Relaxed point defects in LiSbO3 (Pnna)

Each is one defect in a periodic cell, named by the atoms that it adds and removes. Nearby atoms may have rearranged, and its site needn't be the most stable one. Unless it was free, the lattice is the bulk crystal's, which may come from another functional.

One interstitial H atom (HLi16O48Sb16, charge -1), loosely relaxed in r2SCAN+rVV10:
81
Lattice="-5.1839 0 8.5049 -5.1839 0 -8.5049 -5.1839 -9.7134 0" pbc="T T T"
Li -6.405 -2.387 -6.828
O -8.299 -3.608 -6.375
O -4.904 -0.955 -6.39
Li -6.543 -4.834 -5.95
Li -11.712 -9.695 -5.88
Sb -9.11 -7.277 -5.084
O -7.405 -6.288 -5.012
O -10.782 -8.299 -4.932
O -5.811 -3.482 -4.916
O -7.432 -1.337 -4.89
O -8.215 -8.272 -3.583
O -10.039 -6.23 -3.614
O -4.808 -1.453 -3.564
Sb -6.498 -7.295 -3.522
O -8.236 -3.401 -3.517
Sb -6.496 -2.439 -3.452
Sb -11.684 -7.333 -3.405
Li -3.881 -0.041 -2.676
Li -9.117 -4.83 -2.611
O -7.334 -6.042 -2.281
O -10.83 -8.542 -2.119
O -5.624 -3.661 -2.144
O -10.813 -3.609 -2.11
O -7.327 -1.249 -2.086
O -2.163 -1.171 -2.083
Li -3.882 -2.444 -1.755
Li -9.054 -7.303 -1.701
Li -9.089 -2.443 -1.655
Sb -6.468 -4.921 -0.924
Sb -6.505 -9.66 -0.813
Sb -11.658 -4.82 -0.809
Sb -6.499 -0.041 -0.781
O -13.348 -8.7 -0.702
O -8.225 -8.701 -0.712
O -10.018 -5.927 -0.742
O -4.744 -5.853 -0.727
O -8.161 -3.913 -0.748
O -4.816 -1.062 -0.655
O -9.998 -0.969 -0.719
O -2.966 -3.784 -0.649
O -7.396 -6.124 0.376
O -5.574 -8.55 0.557
O -5.623 -3.847 0.619
O -10.777 -8.712 0.69
O -12.568 -5.823 0.701
Sb -9.004 -5.009 0.726
O -10.651 -3.884 0.702
O -7.436 -1.008 0.73
O -2.187 -0.971 0.703
Sb -14.315 -9.664 0.799
Sb -3.902 -4.822 0.794
Sb -3.894 -0.007 0.792
H -6.852 -4.133 1.43
Li -11.687 -7.272 1.631
Li -6.498 -7.259 1.603
Li -6.383 -2.285 1.77
O -7.72 -4.134 1.962
O -8.237 -8.503 2.115
O -13.437 -8.427 2.078
O -9.87 -6.125 2.095
O -4.765 -6.031 2.12
O -4.724 -1.189 2.135
Li -11.718 -9.673 2.577
Li -6.255 -4.995 3.143
Sb -9.104 -2.45 3.334
Sb -9.072 -7.325 3.448
O -10.774 -8.314 3.519
Sb -3.891 -2.375 3.489
O -7.397 -6.334 3.608
O -5.57 -3.367 3.566
O -7.319 -1.286 3.649
O -9.984 -6.288 4.903
O -8.198 -8.338 4.967
O -8.104 -3.435 5.04
O -4.789 -1.374 4.987
Sb -6.508 -2.353 5.074
Li -9.053 -4.861 5.825
Li -3.892 -0.019 5.977
O -10.869 -8.473 6.33
O -7.318 -6.081 6.399
Li -9.091 -7.298 6.841

One interstitial H atom (HLi32O96Sb32, charge +1), relaxed in r2SCAN+rVV10:
161
Lattice="0 9.7134 -8.5049 0 9.7134 8.5049 10.3678 0 -8.5049" pbc="T T T"
Li 9.089 9.707 -14.42
O 9.98 6.254 -13.463
O 8.169 8.297 -13.463
O 9.979 11.132 -13.458
O 7.39 11.132 -12.076
Sb 9.075 7.279 -11.975
Sb 9.068 12.16 -11.977
Li 6.488 9.717 -11.113
O 9.918 10.95 -10.655
O 9.903 6.088 -10.631
O 8.272 8.511 -10.643
O 4.731 10.932 -10.638
O 8.236 13.362 -10.647
O 9.911 15.787 -10.634
Li 6.492 7.29 -10.177
Li 6.483 12.152 -10.164
Sb 9.066 4.866 -9.316
Sb 3.901 9.713 -9.317
Sb 9.086 9.742 -9.33
Sb 9.07 14.569 -9.321
O 7.371 5.874 -9.2
O 5.594 8.698 -9.209
O 2.213 10.729 -9.201
O 7.397 10.741 -9.207
O 5.571 13.571 -9.212
O 7.386 15.59 -9.203
O 9.987 1.012 -7.82
O 8.168 3.846 -7.823
O 4.748 5.809 -7.797
O 9.971 5.89 -7.827
O 2.997 8.693 -7.827
O 8.201 8.712 -7.836
O 4.806 10.727 -7.826
O 9.979 10.751 -7.811
O 8.166 13.555 -7.828
O 9.987 15.568 -7.825
Sb 6.477 4.851 -7.708
Sb 1.308 9.709 -7.714
Sb 6.496 9.714 -7.717
Sb 6.478 14.575 -7.714
Li 9.075 2.429 -6.868
Li 3.895 7.278 -6.864
Li 3.891 12.146 -6.878
Li 9.079 16.989 -6.866
Li 9.052 7.281 -6.848
Li 9.062 12.151 -6.846
O 7.321 1.221 -6.377
O 5.645 3.639 -6.382
O 2.15 6.018 -6.385
O 7.3 6.073 -6.387
O 0.477 8.478 -6.402
O 5.661 8.496 -6.397
O 2.135 10.923 -6.385
O 7.323 10.925 -6.388
O 5.648 13.355 -6.394
O 7.314 15.787 -6.391
Li 3.908 4.873 -5.881
Li 9.068 4.863 -5.923
Li 3.898 9.71 -5.931
Li 9.054 9.722 -5.892
Li 3.889 14.577 -5.928
Li 9.068 14.568 -5.926
Sb 6.485 2.435 -5.056
Sb 1.302 7.259 -5.082
Sb 6.481 7.292 -5.059
Sb 6.487 12.145 -5.073
Sb 1.295 12.151 -5.085
Sb 6.479 16.997 -5.07
O 2.998 3.439 -4.965
O 8.168 3.456 -4.959
O 2.978 8.303 -4.96
O 4.798 11.121 -4.955
O 2.986 13.156 -4.971
O 8.177 13.157 -4.956
O 4.792 15.983 -4.95
O 4.794 1.425 -4.949
O 4.79 6.288 -4.938
O 9.97 6.262 -4.941
O 8.17 8.301 -4.946
O 9.986 11.127 -4.94
O 5.58 3.453 -3.568
O 2.203 6.286 -3.557
O 7.378 6.28 -3.562
O 0.391 8.285 -3.6
O 5.571 8.323 -3.567
O 2.19 11.148 -3.559
O 7.385 11.133 -3.572
O 0.396 13.167 -3.58
O 5.579 13.16 -3.581
O 2.209 15.979 -3.558
O 7.383 15.989 -3.57
O 5.581 18.019 -3.576
Sb 3.882 7.313 -3.456
Sb 3.893 12.148 -3.483
Sb 9.071 12.148 -3.452
Sb 3.897 16.998 -3.457
Sb 3.895 2.438 -3.444
Sb 9.072 7.286 -3.448
Li 1.252 9.697 -2.726
Li 1.291 4.871 -2.594
Li 6.473 4.869 -2.601
Li 6.506 9.717 -2.61
Li 1.28 14.59 -2.6
Li 6.486 14.572 -2.614
O 3.053 13.349 -2.158
O 3.053 3.663 -2.139
O 4.708 6.112 -2.121
O 8.242 8.505 -2.131
O 3.034 8.581 -2.142
O 4.724 10.947 -2.131
O 9.908 10.936 -2.131
O 8.237 13.366 -2.136
O 4.728 15.782 -2.131
O 3.065 18.211 -2.135
Li 1.193 12.173 -1.859
Li 1.294 7.308 -1.663
Li 6.493 7.286 -1.667
Li 6.498 12.144 -1.67
Li 1.299 2.434 -1.65
Li 1.311 16.995 -1.646
Sb 3.884 4.874 -0.812
Sb 3.945 9.713 -0.821
Sb 9.082 9.717 -0.811
Sb 3.898 14.549 -0.834
O 0.39 3.857 -0.703
O 2.197 5.897 -0.694
O 5.599 8.691 -0.688
O 0.488 8.825 -0.743
O 7.388 10.73 -0.691
O 0.39 13.542 -0.72
O 5.584 13.542 -0.703
O 2.215 15.558 -0.68
O 0.401 18.414 -0.703
O 2.272 10.975 -0.579
H 2.555 11.841 -0.14
O 2.955 8.752 0.627
O 2.939 13.4 0.582
O 2.978 3.855 0.676
O 4.789 5.883 0.684
O 8.182 8.699 0.687
O 4.799 10.732 0.683
Sb 1.29 4.867 0.791
Sb 6.504 9.717 0.812
Sb 1.295 14.539 0.787
Sb 1.262 9.713 0.872
Li 3.871 7.301 1.628
Li 3.97 12.16 1.77
O 0.456 3.651 2.11
O 2.125 6.083 2.114
O 0.441 8.477 2.131
O 5.641 8.507 2.117
O 2.138 10.923 2.142
O 0.468 13.332 2.11
Li 3.917 9.704 2.629
Sb 1.293 7.265 3.461
O 2.977 8.293 3.547
Sb 1.298 12.153 3.464
O 0.395 8.299 4.937
O 2.206 11.138 4.947
O 0.39 13.171 4.938
Li 1.302 9.714 5.904
